Relaxed surfaces of MnNi15Zn4 (P4/mmm)

Miller indices refer to the conventional cell with roughly a = 3.6 Å, c = 17.8 Å. A slab's termination, or an adsorbate's site, needn't be the most stable one. Unless it was free, the lattice is the bulk crystal's, which may come from another functional.

A (001) slab (1 Mn, 15 Ni and 4 Zn atoms, net moment 11 μB), relaxed in r2SCAN with the first 8 atoms held:
20
Lattice="3.5388 0 0 0 3.5388 0 0 0 30.133" pbc="T T F"
Zn 0 0 12.409
Ni 1.769 1.769 12.423
Ni 1.769 0 14.178
Ni 0 1.769 14.178
Mn 0 0 15.946
Ni 1.769 1.769 15.946
Ni 1.769 0 17.713
Ni 0 1.769 17.713
Ni 1.769 0 7.176
Ni 0 1.769 7.176
Zn 0 0 8.922
Ni 1.769 1.769 8.859
Ni 1.769 0 10.662
Ni 0 1.769 10.662
Zn 0 0 19.484
Ni 1.769 1.769 19.465
Ni 1.769 0 21.243
Ni 0 1.769 21.243
Ni 1.769 1.769 22.882
Zn 0 0 23.04

A (001) slab (1 Mn, 15 Ni and 4 Zn atoms, net moment 11.3 μB), relaxed in r2SCAN with the first 8 atoms held:
20
Lattice="3.5388 0 0 0 3.5388 0 0 0 30.1408" pbc="T T F"
Ni 1.769 0 12.445
Ni 0 1.769 12.445
Zn 0 0 14.215
Ni 1.769 1.769 14.2
Ni 1.769 0 15.965
Ni 0 1.769 15.965
Zn 0 0 17.724
Ni 1.769 1.769 17.724
Zn 0 0 7.085
Ni 1.769 1.769 7.252
Ni 1.769 0 8.894
Ni 0 1.769 8.894
Mn 0 0 10.682
Ni 1.769 1.769 10.671
Ni 1.769 0 19.481
Ni 0 1.769 19.481
Zn 0 0 21.222
Ni 1.769 1.769 21.286
Ni 1.769 0 22.971
Ni 0 1.769 22.971

A (100) slab (3 Mn, 45 Ni and 12 Zn atoms, net moment 35.6 μB), relaxed in r2SCAN with the first 20 atoms held:
60
Lattice="3.5388 0 0 0 17.6116 0 0 0 23.1271" pbc="T T F"
Mn 0 0 10.679
Ni 1.769 1.768 10.679
Zn 0 3.537 10.679
Ni 1.769 5.288 10.679
Zn 0 7.047 10.679
Ni 1.769 8.806 10.679
Zn 0 10.565 10.679
Ni 1.769 12.324 10.679
Zn 0 14.074 10.679
Ni 1.769 15.844 10.679
Ni 1.769 0 12.448
Ni 0 1.768 12.448
Ni 1.769 3.523 12.448
Ni 0 5.288 12.448
Ni 1.769 7.047 12.448
Ni 0 8.806 12.448
Ni 1.769 10.564 12.448
Ni 0 12.324 12.448
Ni 1.769 14.089 12.448
Ni 0 15.844 12.448
Mn 0 0 7.051
Zn 0 3.56 7.079
Zn 0 7.05 7.088
Zn 0 10.562 7.088
Zn 0 14.052 7.079
Ni 1.769 1.828 7.259
Ni 1.769 5.299 7.251
Ni 1.769 8.806 7.25
Ni 1.769 12.313 7.251
Ni 1.769 15.783 7.259
Ni 1.769 0 8.87
Ni 0 1.77 8.893
Ni 1.769 3.539 8.912
Ni 0 5.294 8.899
Ni 1.769 7.051 8.901
Ni 0 8.806 8.898
Ni 1.769 10.561 8.901
Ni 0 12.317 8.899
Ni 1.769 14.073 8.912
Ni 0 15.842 8.893
Mn 0 0 14.216
Zn 0 3.538 14.198
Zn 0 7.047 14.193
Zn 0 10.564 14.193
Zn 0 14.073 14.198
Ni 1.769 1.772 14.256
Ni 1.769 5.292 14.264
Ni 1.769 8.806 14.261
Ni 1.769 12.32 14.264
Ni 1.769 15.84 14.256
Ni 1.769 3.53 15.95
Ni 1.769 14.082 15.95
Ni 1.769 0 15.966
Ni 0 1.779 15.951
Ni 0 5.291 15.958
Ni 1.769 7.049 15.954
Ni 0 8.806 15.952
Ni 1.769 10.562 15.954
Ni 0 12.32 15.958
Ni 0 15.832 15.951

A (101) slab (3 Mn, 45 Ni and 12 Zn atoms, net moment 35.6 μB), relaxed in r2SCAN with the first 22 atoms held:
60
Lattice="3.5388 0 0 0 17.9636 0 0 0 24.6875" pbc="T T F"
Ni 1.769 4.487 10.609
Ni 1.769 13.464 10.609
Zn 0 6.211 10.956
Ni 0 15.185 10.954
Ni 1.769 7.936 11.302
Ni 1.769 16.918 11.302
Zn 0 9.661 11.649
Ni 0 0.687 11.651
Ni 1.769 2.408 11.996
Ni 1.769 11.385 11.995
Ni 0 4.139 12.344
Zn 0 13.101 12.34
Ni 1.769 5.863 12.691
Ni 1.769 14.836 12.689
Ni 0 7.588 13.037
Mn 0 16.569 13.037
Ni 1.769 0.339 13.385
Ni 1.769 9.312 13.384
Zn 0 2.074 13.734
Ni 0 11.036 13.73
Ni 1.769 3.79 14.079
Ni 1.769 12.767 14.078
Ni 1.769 5.158 7.346
Zn 0 6.932 7.47
Ni 0 15.99 7.597
Ni 1.769 8.629 7.947
Ni 1.769 17.646 7.93
Zn 0 10.372 8.126
Ni 0 1.402 8.229
Ni 1.769 3.099 8.528
Ni 1.769 12.044 8.624
Zn 0 13.788 8.791
Ni 0 4.806 8.856
Ni 1.769 6.56 9.221
Ni 1.769 15.517 9.196
Ni 0 8.295 9.564
Mn 0 17.286 9.605
Ni 1.769 1.055 9.91
Ni 1.769 10.014 9.915
Ni 0 11.742 10.246
Zn 0 2.78 10.277
Zn 0 5.521 14.398
Ni 0 14.489 14.462
Ni 1.769 7.221 14.82
Ni 1.769 16.189 14.805
Zn 0 8.942 15.071
Ni 0 17.942 15.106
Ni 1.769 1.794 15.505
Ni 1.769 10.658 15.45
Ni 0 3.491 15.797
Zn 0 12.42 15.831
Ni 1.769 5.172 16.113
Ni 1.769 14.073 16.146
Ni 0 6.893 16.48
Mn 0 15.867 16.601
Ni 1.769 17.685 16.703
Ni 1.769 8.619 16.816
Zn 0 1.39 17.141
Ni 0 10.286 17.107
Ni 1.769 11.899 17.42

A (102) slab (4 Mn, 60 Ni and 16 Zn atoms, net moment 46.9 μB), relaxed in r2SCAN with the first 30 atoms held:
80
Lattice="3.5388 0 0 0 18.9806 0 0 0 27.4178" pbc="T T F"
Ni 1.769 0.948 11.413
Zn 0 10.42 11.406
Ni 1.769 6.503 11.738
Ni 0 16.002 11.742
Zn 0 2.579 12.069
Ni 1.769 12.062 12.065
Ni 0 8.136 12.394
Ni 1.769 17.631 12.396
Ni 1.769 4.212 12.725
Mn 0 13.702 12.725
Ni 0 0.288 13.055
Ni 1.769 9.774 13.053
Zn 0 5.844 13.381
Ni 1.769 15.342 13.384
Ni 1.769 1.92 13.711
Ni 0 11.402 13.707
Ni 1.769 7.476 14.036
Zn 0 16.984 14.044
Ni 0 3.552 14.366
Ni 1.769 13.042 14.366
Zn 0 9.1 14.689
Ni 1.769 18.609 14.696
Ni 1.769 5.184 15.022
Ni 0 14.682 15.025
Ni 1.769 10.742 15.349
Zn 0 1.26 15.352
Ni 0 6.816 15.678
Ni 1.769 16.311 15.68
Ni 1.769 2.892 16.008
Mn 0 12.383 16.008
Ni 0 14.123 7.261
Zn 0 0.655 7.539
Ni 1.769 10.03 7.65
Ni 0 6.303 7.916
Ni 1.769 15.677 7.898
Zn 0 11.752 8.037
Ni 1.769 2.216 8.265
Ni 1.769 7.828 8.511
Ni 0 17.293 8.473
Zn 0 3.919 8.685
Ni 1.769 13.386 8.752
Ni 1.769 18.904 9.046
Ni 0 9.445 9.087
Ni 1.769 5.528 9.392
Mn 0 15.024 9.485
Ni 1.769 11.12 9.749
Ni 0 1.642 9.787
Ni 1.769 16.673 10.102
Zn 0 7.173 10.151
Ni 1.769 3.284 10.424
Ni 0 12.712 10.411
Ni 1.769 8.811 10.759
Zn 0 18.324 10.751
Ni 0 4.865 11.068
Ni 1.769 14.349 11.09
Ni 1.769 8.452 16.319
Ni 0 17.95 16.333
Zn 0 4.501 16.656
Ni 1.769 14.018 16.692
Ni 1.769 0.588 16.976
Ni 0 10.083 17.016
Ni 1.769 6.146 17.297
Zn 0 15.645 17.291
Ni 0 2.217 17.645
Ni 1.769 11.703 17.687
Zn 0 7.804 17.984
Ni 1.769 17.284 17.953
Ni 0 13.381 18.35
Ni 1.769 3.899 18.368
Ni 1.769 9.364 18.603
Zn 0 18.959 18.656
Ni 0 5.517 18.909
Ni 1.769 15.041 18.972
Ni 1.769 1.57 19.243
Mn 0 11.022 19.358
Ni 1.769 7.053 19.47
Ni 0 16.626 19.522
Ni 1.769 12.841 19.803
Zn 0 3.208 19.882
Ni 1.769 18.143 20.113
